Relaxed surfaces of Sc3GaN (Pm-3m)

Miller indices refer to the conventional cell with roughly a = 4.4 Å. A slab's termination, or an adsorbate's site, needn't be the most stable one. Unless it was free, the lattice is the bulk crystal's, which may come from another functional.

A (221) slab (16 Ga, 16 N and 48 Sc atoms), relaxed in r2SCAN:
80
Lattice="6.1786 0 0 0 18.5358 0 0 0 26.5505" pbc="T T F"
N 6.118 15.574 7.735
Sc 1.936 1.482 7.838
Sc 5.023 10.766 7.843
Sc 6.087 17.498 8.012
Sc 3.049 8.291 8.196
Ga 6.062 8.146 8.303
Ga 2.96 17.469 8.345
Sc 4.591 14.793 8.694
Sc 1.498 14.91 8.738
Sc 1.463 5.578 8.809
Sc 4.628 5.631 8.829
N 0.184 1.043 8.881
N 3.257 10.258 8.89
Sc 6.134 3.033 9.602
Sc 3.032 12.288 9.61
Ga 3.05 3.168 9.755
Ga 6.127 12.378 9.802
Sc 4.472 0.577 10.107
Sc 1.375 9.854 10.148
N 6.15 5.14 10.336
N 3.065 14.363 10.34
Sc 1.393 0.384 10.528
Sc 4.495 9.718 10.581
Ga 3.075 7.157 11.005
Sc 3.115 16.441 11.025
Sc 6.171 7.19 11.079
Ga 0.002 16.439 11.118
Sc 1.528 4.627 11.8
Sc 4.621 4.617 11.802
N 0.036 9.26 11.839
Sc 1.513 13.911 11.786
Sc 4.622 13.888 11.791
N 3.12 18.519 11.817
Sc 3.086 2.053 12.541
Ga 0.001 2.086 12.559
Sc 0.025 11.325 12.589
Ga 3.088 11.349 12.576
Sc 1.73 8.791 13.1
Sc 4.791 18.075 13.126
N 3.074 4.113 13.269
N 6.164 13.393 13.281
Sc 1.702 17.967 13.424
Sc 4.819 8.715 13.45
Sc 3.115 6.181 13.961
Ga 6.177 6.157 13.974
Ga 3.09 15.42 13.992
Sc 6.175 15.453 14.009
N 3.125 8.246 14.712
Sc 1.531 12.889 14.748
N 0.031 17.522 14.733
Sc 1.533 3.618 14.76
Sc 4.602 3.595 14.764
Sc 4.617 12.879 14.75
Ga 3.092 1.067 15.433
Sc 0.026 1.065 15.526
Sc 3.081 10.316 15.471
Ga 6.164 10.349 15.545
Sc 1.406 7.788 15.97
Sc 4.482 17.122 16.023
N 6.154 3.143 16.211
N 3.061 12.366 16.215
Sc 4.464 7.652 16.402
Sc 1.383 16.929 16.444
Ga 3.037 5.128 16.748
Ga 6.139 14.338 16.795
Sc 6.121 5.218 16.941
Sc 3.045 14.473 16.948
N 0.168 7.248 17.661
Sc 1.539 11.875 17.721
Sc 4.552 11.928 17.741
N 3.273 16.463 17.669
Sc 4.588 2.596 17.813
Sc 1.501 2.713 17.856
Ga 6.049 0.037 18.206
Ga 2.972 9.36 18.248
Sc 6.139 9.215 18.354
Sc 2.997 0.008 18.539
Sc 1.933 6.74 18.708
Sc 5.026 16.024 18.712
N 3.028 1.932 18.815

A (211) slab (6 Ga, 6 N and 18 Sc atoms), relaxed in r2SCAN:
30
Lattice="6.1786 0 0 0 7.5672 0 0 0 25.6016" pbc="T T F"
Sc 1.294 7.451 7.575
Sc 3.248 2.389 8.392
Ga 0.137 2.389 8.501
N 0.056 6.265 8.479
Sc 4.499 5.178 8.905
Sc 1.417 4.844 9.223
N 3.158 3.752 10.042
Ga 3.009 7.522 10.123
Sc 6.054 7.54 10.159
Sc 4.825 2.681 10.966
Sc 1.696 2.396 11.085
Sc 3.137 5.074 11.815
Ga 0.055 5.023 11.939
N 6.176 1.268 11.95
Sc 4.49 0.126 12.75
Sc 1.401 7.442 12.852
Ga 3.145 2.544 13.663
N 3.087 6.299 13.651
Sc 0.048 2.493 13.786
Sc 4.785 5.172 14.517
Sc 1.735 4.886 14.636
Sc 2.964 0.027 15.442
Ga 6.099 0.045 15.479
N 0.069 3.816 15.56
Sc 4.506 2.724 16.379
Sc 1.409 2.389 16.697
N 3.145 1.302 17.123
Ga 3.227 5.178 17.1
Sc 0.158 5.178 17.209
Sc 4.383 0.116 18.026

A (311) slab (16 Ga, 16 N and 48 Sc atoms), relaxed in r2SCAN:
80
Lattice="10.7016 0 0 -3.5672 11.8311 0 0 0 25.4382" pbc="T T F"
N 5.187 11.242 7.71
Sc 7.268 0.577 8.174
Sc 0.656 3.448 8.185
Sc 6.314 3.506 8.224
Sc 5.405 6.477 8.224
Sc -1.079 9.336 8.185
Sc 4.581 9.451 8.171
Ga 1.923 0.573 8.405
Ga 0.069 6.479 8.413
N 5.444 1.702 8.804
N 3.684 7.505 8.802
Sc 6.481 11.626 9.188
Sc 3.549 2.672 9.27
Sc 2.635 5.657 9.278
Sc 8.204 5.708 9.339
Sc 1.787 8.568 9.277
Sc 0.888 11.591 9.273
Ga 8.872 2.713 9.523
Ga 7.112 8.56 9.516
N 1.775 3.765 10.008
N 0.013 9.681 10.012
Ga 5.379 4.85 10.714
Sc 6.171 1.842 10.803
Sc 0.923 1.883 10.792
Sc 0.024 4.854 10.812
Sc -0.854 7.802 10.807
Sc 4.377 7.792 10.802
Ga 3.54 10.746 10.75
Sc -1.747 10.775 10.79
N 0.009 0 11.408
N 8.907 5.915 11.433
Sc 8.893 1.044 11.972
Sc 7.991 4.037 12.016
Sc 2.749 4.053 11.98
Sc 7.109 6.972 12.014
Sc 0.975 9.975 11.983
Sc 6.208 9.959 11.971
Ga 3.584 1.082 12.069
Ga 1.798 6.994 12.07
N 7.139 2.138 12.72
N 5.346 8.08 12.718
Ga -0.015 3.224 13.368
Sc 5.377 3.245 13.424
Sc 4.494 6.18 13.423
Ga -1.8 9.136 13.369
Sc 0.808 0.242 13.455
Sc 6.277 0.259 13.468
Sc -0.965 6.164 13.458
Sc 3.592 9.174 13.466
N 3.578 4.303 14.005
N 1.775 10.218 14.03
Sc 2.637 2.416 14.631
Sc 8.109 2.426 14.637
Sc 1.759 5.363 14.627
Sc 0.86 8.334 14.647
Sc 6.314 8.375 14.635
Sc -0.037 11.274 14.648
Ga 7.106 5.368 14.724
Ga 5.378 11.302 14.688
N 1.771 0.537 15.427
N 0.009 6.453 15.43
Ga 5.373 1.658 15.922
Ga 3.613 7.505 15.915
Sc 4.282 4.51 16.099
Sc -0.003 1.649 16.161
Sc -0.852 4.561 16.16
Sc -1.765 7.546 16.168
Sc -2.671 10.458 16.166
Sc 2.437 10.423 16.25
N 8.801 2.713 16.637
N 7.041 8.516 16.634
Ga 1.715 3.739 17.025
Ga -0.14 9.645 17.033
Sc 7.081 3.741 17.214
Sc 6.171 6.712 17.214
Sc 7.904 0.766 17.267
Sc 2.863 0.882 17.253
Sc 1.127 6.77 17.254
Sc 5.217 9.64 17.265
N 3.731 10.807 17.728
